Relaxed crystal structures

K2SeBr6 (Fm-3m), relaxed in PBE:
{"group": "Fm-3m", "cell": {"a": 10.7}, "sites": [["K", "8c", 0.25, 0.25, 0.25], ["Se", "4a", 0, 0, 0], ["Br", "24e", 0.243, 0, 0]]}

K2TiCl6 (Fm-3m), relaxed in PBE:
{"group": "Fm-3m", "cell": {"a": 10.041}, "sites": [["K", "8c", 0.25, 0.25, 0.25], ["Ti", "4a", 0, 0, 0], ["Cl", "24e", 0.2349, 0, 0]]}

K2PdCl6 (Fm-3m), relaxed in PBE:
{"group": "Fm-3m", "cell": {"a": 9.977}, "sites": [["K", "8c", 0.25, 0.25, 0.25], ["Pd", "4a", 0, 0, 0], ["Cl", "24e", 0.2348, 0, 0]]}

Ba2RuCl6 (Fm-3m), relaxed in PBE:
{"group": "Fm-3m", "cell": {"a": 9.685}, "sites": [["Ba", "8c", 0.25, 0.25, 0.25], ["Ru", "4a", 0, 0, 0], ["Cl", "24e", 0.2458, 0, 0]]}

In2ZrCl6 (Fm-3m), relaxed in PBE:
{"group": "Fm-3m", "cell": {"a": 10.248}, "sites": [["In", "8c", 0.25, 0.25, 0.25], ["Zr", "4a", 0, 0, 0], ["Cl", "24e", 0.2418, 0, 0]]}

Cs2ZrI6 (Fm-3m), relaxed in PBE:
{"group": "Fm-3m", "cell": {"a": 12.02}, "sites": [["Cs", "8c", 0.25, 0.25, 0.25], ["Zr", "4a", 0, 0, 0], ["I", "24e", 0.2398, 0, 0]]}

Cs2SnBr6 (Fm-3m), relaxed in PBE:
{"group": "Fm-3m", "cell": {"a": 11.257}, "sites": [["Cs", "8c", 0.25, 0.25, 0.25], ["Sn", "4a", 0, 0, 0], ["Br", "24e", 0.236, 0, 0]]}
